Relaxed structures: Pnma GeSe(001) on C2221 Y3TaO7(100)

2 cells of GeSe(001) on 1 of Y3TaO7(100), with [010] along [001]; the film is strained by −1.9% and −4.0% in the plane and +3.9% along its normal. The learned potential PET-MAD placed the film on the substrate, for up to three pairs of terminations. DFT then relaxed up to 6 Å on each side of the interface, with the rest of the substrate held and the rest of the film rigid, and the same atoms of each slab alone.

The strained slab of Pnma GeSe(001) alone (40 Ge and 40 Se atoms), relaxed in r2SCAN+rVV10:
80
Lattice="7.4245 0 0 0 10.4666 0 0 0 38.4" pbc="T T F"
Ge 0.968 2.45 7.246
Ge 4.68 2.449 7.244
Se 0.968 4.674 8.548
Se 4.68 4.672 8.548
Se 2.824 1.468 8.651
Se 6.536 1.468 8.651
Ge 2.824 9.344 9.185
Ge 6.536 9.344 9.185
Ge 2.824 4.17 10.231
Ge 6.536 4.17 10.231
Se 2.824 6.639 10.928
Se 6.536 6.639 10.928
Se 0.968 9.724 10.862
Se 4.68 9.724 10.862
Ge 0.968 1.792 11.486
Ge 4.68 1.792 11.486
Ge 0.968 6.962 12.646
Ge 4.68 6.962 12.645
Se 2.824 1.443 13.187
Se 6.536 1.443 13.187
Se 0.968 4.502 13.354
Se 4.68 4.502 13.354
Ge 2.825 9.443 13.847
Ge 6.538 9.443 13.847
Ge 2.824 4.207 15.069
Ge 6.536 4.207 15.069
Se 0.968 9.738 15.56
Se 4.68 9.738 15.56
Se 2.819 6.66 15.738
Se 6.531 6.66 15.738
Ge 0.963 1.72 16.217
Ge 4.676 1.72 16.217
Ge 0.963 6.955 17.448
Ge 4.675 6.955 17.448
Se 2.821 1.425 17.928
Se 6.534 1.425 17.928
Se 0.968 4.502 18.103
Se 4.68 4.502 18.103
Ge 2.825 9.443 18.596
Ge 6.538 9.443 18.596
Ge 2.824 4.207 19.819
Ge 6.536 4.207 19.819
Se 0.968 9.738 20.309
Se 4.68 9.738 20.309
Se 2.819 6.66 20.488
Se 6.531 6.66 20.488
Ge 0.963 1.72 20.966
Ge 4.676 1.72 20.966
Ge 0.963 6.955 22.198
Ge 4.675 6.955 22.198
Se 2.821 1.425 22.677
Se 6.534 1.425 22.677
Se 0.968 4.502 22.853
Se 4.68 4.502 22.853
Ge 2.825 9.443 23.346
Ge 6.538 9.443 23.346
Ge 2.824 4.207 24.569
Ge 6.536 4.207 24.569
Se 0.968 9.738 25.059
Se 4.68 9.738 25.059
Se 2.819 6.66 25.237
Se 6.531 6.66 25.237
Ge 0.966 1.72 25.777
Ge 4.678 1.72 25.777
Ge 0.962 7.004 26.937
Ge 4.675 7.004 26.937
Se 2.823 1.402 27.475
Se 6.536 1.402 27.475
Se 0.967 4.519 27.63
Se 4.679 4.519 27.63
Ge 2.825 9.409 28.237
Ge 6.538 9.409 28.237
Ge 2.821 4.139 29.296
Ge 6.533 4.139 29.296
Se 2.819 6.681 29.905
Se 6.531 6.681 29.905
Se 0.97 9.903 29.901
Se 4.682 9.903 29.901
Ge 0.962 7.71 31.262
Ge 4.674 7.71 31.262

The interface (40 Ge, 70 O, 40 Se, 10 Ta and 30 Y atoms), relaxed in r2SCAN+rVV10:
190
Lattice="7.4245 0 0 0 10.4666 0 0 0 57.6" pbc="T T F"
O 0.417 5.603 6.941
Y 1.812 3.133 7.151
O 3.75 4.046 7.228
Y 1.044 7.568 7.539
O 2.958 6.765 7.695
O 7.15 3.183 7.942
O 2.068 1.515 8.445
Ta 7.237 4.912 8.635
Ta 3.646 5.288 8.634
O 5.77 9.064 8.55
O 5.526 5.796 8.712
O 1.766 9.24 8.772
O 1.81 4.463 8.888
Y 3.766 0.016 9.047
O 5.46 1.238 9.037
Y 7.321 0.11 9.098
O 0.405 6.81 9.468
O 3.897 3.983 10.249
Y 5.637 7.655 10.215
O 3.588 6.558 10.328
Y 1.845 2.888 10.518
O 7.236 4.234 10.498
Y 5.592 2.62 10.674
Y 1.927 7.981 10.717
O 0.251 1.337 10.961
O 4.019 9.201 10.972
O 7.19 9.177 10.978
O 3.355 1.291 11.066
Y 3.761 5.263 12.238
Ta 0 0 12.482
Ta 3.712 0 12.467
O 5.568 0.704 12.475
O 5.568 3.781 12.475
O 1.856 3.882 12.475
O 5.568 6.585 12.475
O 1.856 6.686 12.475
O 1.856 9.762 12.475
Y 0 5.233 12.669
O 0.308 1.335 13.847
O 7.117 9.132 13.847
O 3.524 1.288 13.998
O 3.9 9.179 13.998
Y 5.622 2.433 14.21
Y 1.802 8.034 14.21
Y 1.91 2.801 14.465
Y 5.515 7.666 14.465
O 7.236 3.945 14.677
O 0.188 6.521 14.677
O 4.02 3.898 14.828
O 3.405 6.568 14.828
Y 3.712 0 16.005
O 5.568 1.351 16.2
O 1.856 1.453 16.2
O 1.856 4.529 16.2
Ta 0 5.233 16.208
Ta 3.712 5.233 16.193
O 5.568 5.938 16.2
O 5.568 9.014 16.2
O 1.856 9.116 16.2
Y 0 0 16.395
O 7.117 3.898 17.573
O 0.308 6.568 17.573
O 3.9 3.945 17.724
O 3.524 6.521 17.724
Y 1.802 2.801 17.935
Y 5.622 7.666 17.935
Y 5.515 2.433 18.191
Y 1.91 8.034 18.191
O 0.188 1.288 18.402
O 7.236 9.179 18.402
O 3.405 1.335 18.554
O 4.02 9.132 18.554
Y 3.712 5.233 19.731
Ta 0.008 0.006 19.91
Ta 3.711 0.011 19.92
O 5.575 0.711 19.922
O 1.877 3.845 19.934
O 5.541 3.775 19.903
O 5.596 6.605 19.922
O 1.84 6.652 19.876
O 1.853 9.746 19.941
Y 0.023 5.226 20.044
O 0.287 1.308 21.345
O 3.472 1.302 21.415
O 7.106 9.206 21.369
O 3.97 9.2 21.451
Y 5.609 2.454 21.629
Y 1.855 7.965 21.646
Y 5.555 7.675 21.94
O 7.262 4.003 21.959
Y 1.877 2.807 22.066
O 3.522 6.545 22.115
O 0.18 6.553 22.11
O 3.985 3.869 22.243
Y 0.113 10.433 23.403
Y 3.555 10.445 23.391
O 5.531 1.225 23.543
Ta 3.723 5.243 23.538
O 1.813 9.104 23.458
O 1.863 4.78 23.579
Ta 7.407 5.191 23.569
O 5.567 6.027 23.594
O 1.83 1.329 23.657
O 5.596 8.874 23.95
O 6.98 3.606 24.444
O 4.177 3.926 24.97
Y 5.572 2.372 25.328
O 3.547 6.356 25.272
O 7.423 6.151 25.365
Y 5.52 7.382 25.457
Ge 3.336 4.905 26.543
Se 3.616 0.548 26.836
Se 7.249 0.543 26.9
Ge 0.082 4.944 26.873
Ge 1.724 2.03 27.693
Se 5.348 5.789 27.967
Ge 5.369 1.86 28.235
Se 1.651 6.11 28.314
Ge 5.328 8.442 28.799
Ge 1.567 8.569 28.764
Se 1.631 0.894 30.204
Se 5.333 0.517 30.255
Se 3.476 8.049 30.411
Se 7.144 8.071 30.473
Ge 3.487 5.489 30.899
Ge 7.186 5.523 30.88
Ge 3.367 0.416 31.938
Ge 7.299 0.421 31.936
Se 1.619 5.893 32.578
Se 5.328 5.901 32.629
Se 3.473 2.845 32.707
Se 7.185 2.845 32.707
Ge 1.618 8.37 33.2
Ge 5.33 8.37 33.2
Ge 1.616 3.139 34.423
Ge 5.328 3.139 34.423
Se 3.472 8.075 34.913
Se 7.184 8.075 34.913
Se 1.611 0.686 35.092
Se 5.323 0.686 35.092
Ge 3.468 5.626 35.57
Ge 7.18 5.626 35.57
Ge 3.467 0.391 36.801
Ge 7.179 0.391 36.801
Se 1.613 5.921 37.281
Se 5.326 5.921 37.281
Se 3.473 2.845 37.457
Se 7.185 2.845 37.457
Ge 1.618 8.37 37.95
Ge 5.33 8.37 37.95
Ge 1.616 3.139 39.173
Ge 5.328 3.139 39.173
Se 3.472 8.075 39.663
Se 7.184 8.075 39.663
Se 1.611 0.686 39.841
Se 5.323 0.686 39.841
Ge 3.468 5.626 40.32
Ge 7.18 5.626 40.32
Ge 3.467 0.391 41.551
Ge 7.179 0.391 41.551
Se 1.613 5.921 42.031
Se 5.326 5.921 42.031
Se 3.473 2.845 42.206
Se 7.185 2.845 42.206
Ge 1.618 8.37 42.7
Ge 5.33 8.37 42.7
Ge 1.616 3.139 43.922
Ge 5.328 3.139 43.922
Se 3.472 8.075 44.412
Se 7.184 8.075 44.412
Se 1.611 0.686 44.591
Se 5.323 0.686 44.591
Ge 3.47 5.626 45.131
Ge 7.182 5.626 45.131
Ge 3.467 0.343 46.291
Ge 7.179 0.343 46.291
Se 1.616 5.944 46.828
Se 5.328 5.944 46.828
Se 3.471 2.827 46.983
Se 7.183 2.827 46.983
Ge 1.618 8.404 47.59
Ge 5.33 8.404 47.59
Ge 1.613 3.207 48.649
Ge 5.326 3.207 48.649
Se 1.611 0.665 49.259
Se 5.323 0.665 49.259
Se 3.474 7.91 49.255
Se 7.187 7.91 49.255
Ge 3.466 10.103 50.616
Ge 7.178 10.103 50.616
